Relaxed structures: Rb2KAs

Films of Rb2KAs were cut with (0001) or (11-20) faces. Each has the bulk's composition, and bare surfaces. Indices refer to the conventional cell of the ordered crystal (P63/mmc). The in-plane lattice was held at the bulk's, and all atoms relaxed.

The (0001) surface of Rb2KAs (P63/mmc), 10.7 Å film, relaxed in HSE06:
8
Lattice="5.9106 0 0 -2.9553 5.1187 0 0 0 21.9867" pbc="T T F"
Rb 0 3.412 6.407
K 0 0 8.224
As 2.955 1.706 8.25
Rb 0 3.412 10.11
Rb 2.955 1.706 11.876
As 0 3.412 13.736
K 0 0 13.763
Rb 2.955 1.706 15.58

The (0001) surface of Rb2KAs (P63/mmc), 10.7 Å film, relaxed in PBEsol:
8
Lattice="5.8365 0 0 -2.9182 5.0545 0 0 0 21.9867" pbc="T T F"
Rb 0 3.37 6.449
K 0 0 8.281
As 2.918 1.685 8.293
Rb 0 3.37 10.123
Rb 2.918 1.685 11.863
K 0 0 13.706
As 0 3.37 13.694
Rb 2.918 1.685 15.537

The (0001) surface of Rb2KAs (P63/mmc), 10.7 Å film, relaxed in r2SCAN:
8
Lattice="5.8848 0 0 -2.9424 5.0964 0 0 0 21.9867" pbc="T T F"
Rb 0 3.398 6.429
K 0 0 8.235
As 2.942 1.699 8.27
Rb 0 3.398 10.11
Rb 2.942 1.699 11.877
As 0 3.398 13.716
K 0 0 13.752
Rb 2.942 1.699 15.558

The (11-20) surface of Rb2KAs (P63/mmc), 14.6 Å film, relaxed in HSE06:
40
Lattice="10.9002 0 0 0 10.2375 0 0 0 24.6727" pbc="T T F"
Rb 0.775 1.638 6.228
Rb 4.675 1.638 6.228
Rb 6.225 8.6 6.228
Rb 10.125 8.6 6.228
K 8.175 4.63 6.254
K 2.725 5.607 6.254
As 8.175 1.451 6.655
As 2.725 8.787 6.655
As 2.725 3.618 9.156
As 8.175 6.619 9.156
Rb 6.335 3.34 9.32
Rb 10.015 3.34 9.32
Rb 0.885 6.898 9.32
Rb 4.565 6.898 9.32
K 2.725 0.205 9.414
K 8.175 10.032 9.414
As 8.175 1.586 12.336
Rb 0.835 1.743 12.336
Rb 4.615 1.743 12.336
K 8.175 5.01 12.336
K 2.725 5.227 12.336
Rb 6.286 8.494 12.336
Rb 10.065 8.494 12.336
As 2.725 8.652 12.336
K 2.725 0.205 15.258
K 8.175 10.032 15.258
Rb 6.335 3.34 15.353
Rb 10.015 3.34 15.353
Rb 0.885 6.898 15.353
Rb 4.565 6.898 15.353
As 2.725 3.618 15.517
As 8.175 6.619 15.517
As 8.175 1.451 18.017
As 2.725 8.787 18.017
Rb 0.775 1.638 18.445
Rb 4.675 1.638 18.445
K 8.175 4.63 18.419
K 2.725 5.607 18.419
Rb 6.225 8.6 18.445
Rb 10.125 8.6 18.445

The (11-20) surface of Rb2KAs (P63/mmc), 14.6 Å film, relaxed in PBEsol:
40
Lattice="10.7406 0 0 0 10.1091 0 0 0 24.6727" pbc="T T F"
Rb 0.764 1.633 6.3
Rb 4.606 1.633 6.3
K 8.055 4.58 6.293
K 2.685 5.53 6.293
Rb 6.134 8.476 6.3
Rb 9.976 8.476 6.3
As 8.055 1.426 6.743
As 2.685 8.683 6.743
As 2.685 3.578 9.182
As 8.055 6.531 9.182
Rb 6.24 3.304 9.351
Rb 9.871 3.304 9.351
Rb 0.87 6.805 9.351
Rb 4.501 6.805 9.351
K 2.685 0.212 9.46
K 8.055 9.897 9.46
As 8.055 1.566 12.336
Rb 0.815 1.729 12.336
Rb 4.556 1.729 12.336
K 8.055 4.953 12.336
K 2.685 5.156 12.336
Rb 6.185 8.38 12.336
Rb 9.926 8.38 12.336
As 2.685 8.543 12.336
K 2.685 0.212 15.212
K 8.055 9.897 15.212
Rb 6.24 3.304 15.321
Rb 9.871 3.304 15.321
Rb 0.87 6.805 15.321
Rb 4.501 6.805 15.321
As 2.685 3.578 15.491
As 8.055 6.531 15.491
As 8.055 1.426 17.93
As 2.685 8.683 17.93
Rb 0.764 1.633 18.372
Rb 4.606 1.633 18.372
K 8.055 4.58 18.38
K 2.685 5.53 18.38
Rb 6.134 8.476 18.372
Rb 9.976 8.476 18.372

The (11-20) surface of Rb2KAs (P63/mmc), 14.6 Å film, relaxed in r2SCAN:
40
Lattice="10.8507 0 0 0 10.1928 0 0 0 24.6727" pbc="T T F"
Rb 0.782 1.63 6.272
Rb 4.644 1.63 6.272
K 8.138 4.631 6.282
K 2.713 5.562 6.282
Rb 6.207 8.563 6.272
Rb 10.069 8.563 6.272
As 8.138 1.454 6.706
As 2.713 8.739 6.706
As 2.713 3.59 9.184
As 8.138 6.603 9.184
Rb 6.314 3.33 9.349
Rb 9.962 3.33 9.349
Rb 0.889 6.863 9.349
Rb 4.537 6.863 9.349
K 2.713 0.201 9.449
K 8.138 9.992 9.449
As 8.138 1.594 12.336
Rb 0.843 1.744 12.336
Rb 4.582 1.744 12.336
K 8.138 5.005 12.336
K 2.713 5.188 12.336
Rb 6.269 8.449 12.336
Rb 10.007 8.449 12.336
As 2.713 8.598 12.336
K 2.713 0.201 15.224
K 8.138 9.992 15.224
Rb 6.314 3.33 15.324
Rb 9.962 3.33 15.324
Rb 0.889 6.863 15.324
Rb 4.537 6.863 15.324
As 2.713 3.59 15.489
As 8.138 6.603 15.489
As 8.138 1.454 17.967
As 2.713 8.739 17.967
Rb 0.782 1.63 18.401
Rb 4.644 1.63 18.401
K 8.138 4.631 18.39
K 2.713 5.562 18.39
Rb 6.207 8.563 18.401
Rb 10.069 8.563 18.401
